Relaxed structures: Pm-3m Ba3SnO(111) on P-6m2 WC(11-20)

2 cells of Ba3SnO(111) on 7 of WC(11-20), with [10-1] along [1-10-2]; the film is strained by −0.1% and −2.5% in the plane and +0.9% along its normal. The learned potential PET-MAD placed the film on the substrate, for up to three pairs of terminations. DFT then relaxed up to 6 Å on each side of the interface, with the rest of the substrate held and the rest of the film rigid, and the same atoms of each slab alone.

The interface (24 Ba, 56 C, 8 O, 8 Sn and 56 W atoms), relaxed in r2SCAN+rVV10:
152
Lattice="-5.6658 5.0315 0 -8.4986 -10.0629 0 0 0 35.84" pbc="T T F"
W -8.499 -7.64 6.819
W -11.332 -2.609 6.819
W -8.499 -2.609 6.819
W -5.666 -2.609 6.819
W -2.833 -2.609 6.819
W -5.666 2.423 6.819
W -2.833 2.423 6.819
C -12.747 -4.07 6.852
C -9.914 -4.07 6.852
C -7.081 -4.07 6.852
C -4.248 -4.07 6.852
C -7.081 0.961 6.852
C -4.248 0.961 6.852
C -1.415 0.961 6.852
W -8.498 -10.057 8.116
C -9.916 -6.698 8.147
C -7.083 -6.698 8.147
W -11.331 -5.025 8.116
W -8.498 -5.025 8.116
W -5.665 -5.025 8.116
C -9.916 -1.667 8.147
C -7.083 -1.667 8.147
C -4.25 -1.667 8.147
C -1.417 -1.667 8.147
W -8.498 0.006 8.116
W -5.665 0.006 8.116
W -2.832 0.006 8.116
C -4.25 3.365 8.147
W -11.331 -7.537 9.617
W -8.499 -7.537 9.617
C -12.75 -4.196 9.617
C -9.917 -4.196 9.617
C -7.084 -4.196 9.617
C -4.251 -4.196 9.617
W -11.331 -2.506 9.617
W -8.499 -2.506 9.617
W -5.666 -2.506 9.617
W -2.833 -2.506 9.617
C -7.084 0.836 9.617
C -4.251 0.836 9.617
C -1.418 0.836 9.617
W -5.666 2.526 9.617
C -9.917 -6.712 11.066
C -7.084 -6.712 11.066
W -11.33 -5.032 11.062
W -8.498 -5.032 11.062
W -5.665 -5.032 11.062
C -9.917 -1.68 11.066
C -7.084 -1.681 11.066
C -4.251 -1.681 11.066
C -1.419 -1.68 11.066
W -8.498 0 11.062
W -5.665 0 11.062
W -2.832 0 11.062
C -4.251 3.351 11.066
W -5.665 5.031 11.062
W -8.497 -7.546 12.519
C -12.746 -4.185 12.503
C -9.906 -4.19 12.515
C -7.077 -4.191 12.517
C -4.25 -4.19 12.514
W -11.329 -2.515 12.528
W -8.495 -2.517 12.531
W -5.667 -2.519 12.532
W -2.836 -2.518 12.522
C -7.082 0.84 12.51
C -4.252 0.842 12.508
C -1.42 0.845 12.501
W -5.669 2.514 12.516
W -2.835 2.516 12.516
W -11.328 -5.026 13.945
W -0.004 0.004 13.942
C -9.912 -6.708 13.959
C -7.073 -6.716 13.981
W -8.491 -5.037 13.964
W -5.66 -5.031 13.978
C -9.906 -1.685 13.987
C -7.075 -1.684 13.986
C -4.255 -1.676 13.98
C -1.423 -1.675 13.955
W -8.495 -0.001 13.966
W -5.67 0.004 13.962
W -2.844 0.015 13.954
C -4.253 3.359 13.957
W -8.507 -7.551 15.443
W -11.346 -7.519 15.439
C -12.739 -4.185 15.407
C -9.917 -4.209 15.444
C -4.254 -4.174 15.417
W -2.837 -2.495 15.442
C -7.078 0.852 15.415
C -4.285 0.867 15.431
C -1.442 0.868 15.384
W -5.677 2.52 15.422
C -7.043 -4.211 15.455
W -11.32 -2.531 15.466
W -8.484 -2.522 15.482
W -5.662 -2.509 15.484
C -9.915 -6.57 16.691
C -1.437 -1.547 16.704
C -4.27 3.483 16.731
W -5.713 4.967 16.716
C -7.044 -6.659 16.824
W -8.468 -5.124 16.784
C -9.888 -1.583 16.754
C -7.094 -1.543 16.804
C -4.271 -1.512 16.767
W -8.48 -0.012 16.791
W -2.823 -0.008 16.772
W -11.378 -5.08 16.869
W -5.615 -5.099 16.864
W -5.708 -0.012 16.879
O -4.042 -4.259 18.232
O -11.175 -4.994 18.79
Ba -9.786 -3.092 19.116
Ba -10.195 -7.586 19.171
Sn -7.073 -6.121 19.182
Ba -5.955 -2.788 19.154
Ba -2.494 -1.976 19.282
Sn -4.996 0.745 19.565
Ba -13.243 -5.727 19.776
Ba -8.36 -0.174 20.122
O -8.059 -2.463 21.3
O -0.997 -0.082 21.412
Ba -7.476 -4.764 22.335
Ba -3.167 0.514 22.47
Ba -8.141 -8.46 22.76
Ba -6.111 2.871 22.829
Sn -10.962 -5.868 22.901
Sn -3.81 -3.467 22.919
Ba -10.13 -2.181 22.881
Ba -6.435 -1.144 22.865
O -6.662 -6.769 24.36
O -5.246 0.778 24.36
Ba -8.778 -6.358 25.884
Ba -5.246 -5.104 25.883
Ba -11.619 -3.814 25.888
Ba -4.537 -1.298 25.888
Ba -7.362 1.19 25.884
Ba -3.829 2.444 25.883
Sn -8.065 -2.582 26.116
Sn -0.982 -0.066 26.116
O -10.906 -5.936 27.739
O -3.824 -3.42 27.739
Ba -10.194 -8.023 29.032
Sn -6.647 -6.774 28.955
Ba -13.033 -5.519 29.017
Ba -9.48 -4.267 29.02
Ba -5.95 -3.003 29.017
Ba -2.398 -1.752 29.02
Ba -8.778 -0.476 29.032
Sn -5.231 0.773 28.955

The strained slab of Pm-3m Ba3SnO(111) alone (24 Ba, 8 O and 8 Sn atoms), relaxed in r2SCAN+rVV10:
40
Lattice="-5.6658 5.0315 0 -8.4986 -10.0629 0 0 0 24" pbc="T T F"
O -11.238 -5.808 6.84
O -4.155 -3.292 6.841
Ba -13.441 -5.415 7.017
Ba -6.358 -2.902 7.025
Ba -8.988 -0.278 7.748
Ba -10.408 -7.826 7.752
Ba -9.802 -4.17 7.771
Ba -2.719 -1.652 7.768
Sn -6.757 -6.687 7.932
Sn -5.341 0.86 7.931
O -8.077 -2.528 9.319
O -0.995 -0.012 9.317
Ba -7.957 -8.455 10.727
Ba -7.276 -4.618 10.705
Ba -6.542 -0.905 10.727
Ba -5.86 2.929 10.702
Ba -10.089 -2.099 10.932
Ba -3.006 0.414 10.933
Sn -10.815 -5.893 11.097
Sn -3.734 -3.376 11.095
O -6.62 -6.739 12.5
O -5.203 0.808 12.5
Ba -8.736 -6.328 14.024
Ba -5.203 -5.074 14.022
Ba -11.576 -3.784 14.027
Ba -4.494 -1.269 14.027
Ba -7.319 1.219 14.024
Ba -3.787 2.473 14.022
Sn -8.022 -2.552 14.255
Sn -0.94 -0.036 14.255
O -10.863 -5.906 15.879
O -3.781 -3.39 15.879
Sn -6.605 -6.744 17.094
Sn -5.188 0.803 17.094
Ba -10.152 -7.994 17.172
Ba -12.99 -5.489 17.157
Ba -9.438 -4.238 17.16
Ba -5.908 -2.974 17.157
Ba -2.356 -1.722 17.16
Ba -8.735 -0.447 17.172

The interface (24 Ba, 56 C, 8 O, 8 Sn and 56 W atoms), relaxed in r2SCAN+rVV10:
152
Lattice="-5.6658 5.0315 0 -8.4986 -10.0629 0 0 0 36" pbc="T T F"
W -8.499 -7.64 6.501
C -12.747 -4.07 6.534
C -9.914 -4.07 6.534
C -7.081 -4.07 6.534
C -4.248 -4.07 6.534
W -11.332 -2.609 6.501
W -8.499 -2.609 6.501
W -5.666 -2.609 6.501
W -2.833 -2.609 6.501
C -7.081 0.961 6.534
C -4.248 0.961 6.534
C -1.415 0.961 6.534
W -5.666 2.423 6.501
W -2.833 2.423 6.501
W -8.498 -10.057 7.798
C -9.916 -6.698 7.829
C -7.083 -6.698 7.829
W -11.331 -5.025 7.798
W -8.498 -5.025 7.798
W -5.665 -5.025 7.798
C -9.916 -1.667 7.829
C -7.083 -1.667 7.829
C -4.25 -1.667 7.829
C -1.417 -1.667 7.829
W -8.498 0.006 7.798
W -5.665 0.006 7.798
W -2.832 0.006 7.798
C -4.25 3.365 7.829
W -11.331 -7.537 9.299
W -8.499 -7.537 9.299
C -12.75 -4.196 9.299
C -9.917 -4.196 9.299
C -7.084 -4.196 9.299
C -4.251 -4.196 9.299
W -11.331 -2.506 9.299
W -8.499 -2.506 9.299
W -5.666 -2.506 9.299
W -2.833 -2.506 9.299
C -7.084 0.836 9.299
C -4.251 0.836 9.299
C -1.418 0.836 9.299
W -5.666 2.526 9.299
C -9.917 -6.712 10.748
C -7.084 -6.712 10.748
W -11.33 -5.032 10.744
W -8.498 -5.032 10.744
W -5.665 -5.032 10.744
C -9.917 -1.68 10.748
C -7.084 -1.681 10.748
C -4.251 -1.681 10.748
C -1.419 -1.68 10.748
W -8.498 0 10.744
W -5.665 0 10.744
W -2.832 0 10.744
C -4.251 3.351 10.748
W -5.665 5.031 10.744
W -8.498 -7.547 12.204
C -12.746 -4.187 12.187
C -9.91 -4.187 12.187
C -7.079 -4.188 12.191
C -4.248 -4.19 12.196
W -11.33 -2.515 12.209
W -8.497 -2.514 12.211
W -5.665 -2.515 12.21
W -2.833 -2.517 12.208
C -7.082 0.841 12.192
C -4.248 0.84 12.19
C -1.415 0.842 12.191
W -5.666 2.513 12.204
W -2.833 2.512 12.2
W -8.498 -10.059 13.637
C -9.91 -6.716 13.646
W -11.332 -5.028 13.625
W -8.494 -5.028 13.636
W -5.662 -5.021 13.65
W -5.663 0.007 13.641
W -2.827 0.004 13.644
C -4.25 3.354 13.642
C -7.077 -6.708 13.656
C -9.906 -1.678 13.668
C -7.082 -1.682 13.669
C -4.246 -1.678 13.659
C -1.417 -1.678 13.656
W -8.495 0.011 13.651
W -8.495 -7.555 15.131
C -12.77 -4.178 15.081
C -9.907 -4.171 15.068
C -7.082 -4.163 15.087
C -4.249 -4.17 15.112
W -11.336 -2.508 15.145
W -5.649 -2.51 15.132
W -2.826 -2.501 15.146
C -4.227 0.847 15.095
C -1.399 0.844 15.12
C -7.087 0.852 15.104
W -5.664 2.528 15.136
W -2.831 2.501 15.119
W -8.501 -2.518 15.15
C -9.926 -6.615 16.423
C -7.087 -6.561 16.432
W -11.329 -5.131 16.384
W -8.527 -5.083 16.435
C -1.402 -1.516 16.388
W -5.647 -0.041 16.429
C -4.256 3.477 16.384
W -5.671 -5.055 16.497
C -7.06 -1.588 16.505
C -9.96 -1.544 16.467
C -4.223 -1.536 16.45
W -8.503 -0.067 16.476
W -2.833 -0.023 16.527
W -5.629 4.99 16.53
Sn -7.607 -3.084 18.196
Ba -11.397 -3.204 18.731
Ba -7.364 2.205 18.807
Ba -3.658 2.736 19.03
Sn -0.981 0.465 19.144
Ba -5.013 -1.162 19.358
Ba -8.641 -6.181 19.461
Ba -4.45 -5.095 19.623
O -10.75 -5.545 20.744
O -3.739 -2.989 20.767
Ba -12.933 -5.039 22.176
Sn -5.144 1.183 22.227
Sn -6.472 -6.36 22.31
Ba -9.435 -3.805 22.341
Ba -2.259 -1.276 22.254
Ba -10.19 -7.586 22.491
Ba -5.787 -2.712 22.518
Ba -8.483 0.095 22.646
O -7.945 -2.182 23.906
O -0.863 0.333 23.906
Sn -10.762 -5.544 25.396
Sn -3.68 -3.028 25.396
Ba -7.922 -8.049 25.539
Ba -7.226 -4.289 25.537
Ba -10.077 -1.762 25.546
Ba -6.506 -0.501 25.539
Ba -2.995 0.753 25.546
Ba -5.809 3.258 25.537
O -6.539 -6.365 27.017
O -5.122 1.182 27.017
Sn -7.934 -2.18 28.44
Sn -0.852 0.335 28.44
Ba -8.602 -5.942 28.847
Ba -7.186 1.605 28.847
Ba -5.1 -4.711 28.869
Ba -11.493 -3.43 28.901
Ba -4.411 -0.914 28.901
Ba -3.684 2.836 28.869
O -10.777 -5.525 29.555
O -3.695 -3.009 29.555

The strained slab of Pm-3m Ba3SnO(111) alone (24 Ba, 8 O and 8 Sn atoms), relaxed in r2SCAN+rVV10:
40
Lattice="-5.6658 5.0315 0 -8.4986 -10.0629 0 0 0 24" pbc="T T F"
Ba -8.505 -6.02 6.827
Ba -4.924 -4.759 6.832
Ba -11.322 -3.556 6.818
Ba -4.24 -1.041 6.818
Ba -7.089 1.527 6.827
Ba -3.507 2.788 6.832
Sn -7.785 -2.271 6.893
Sn -0.702 0.244 6.893
O -10.607 -5.619 8.162
O -3.525 -3.104 8.162
Sn -6.358 -6.455 9.663
Sn -4.941 1.092 9.663
Ba -9.891 -7.737 10.014
Ba -12.737 -5.2 10.012
Ba -9.177 -3.922 9.988
Ba -5.655 -2.685 10.012
Ba -2.095 -1.406 9.988
Ba -8.474 -0.189 10.014
O -7.78 -2.269 11.506
O -0.698 0.247 11.506
Sn -10.598 -5.63 12.996
Sn -3.515 -3.115 12.996
Ba -7.758 -8.135 13.138
Ba -7.062 -4.376 13.136
Ba -9.913 -1.849 13.145
Ba -6.341 -0.588 13.138
Ba -2.831 0.666 13.145
Ba -5.645 3.171 13.136
O -6.375 -6.452 14.617
O -4.958 1.096 14.617
Sn -7.77 -2.267 16.04
Sn -0.687 0.249 16.04
Ba -8.438 -6.029 16.447
Ba -7.022 1.518 16.447
Ba -4.936 -4.798 16.468
Ba -11.329 -3.517 16.501
Ba -4.246 -1.001 16.501
Ba -3.52 2.749 16.468
O -10.613 -5.612 17.154
O -3.531 -3.096 17.154
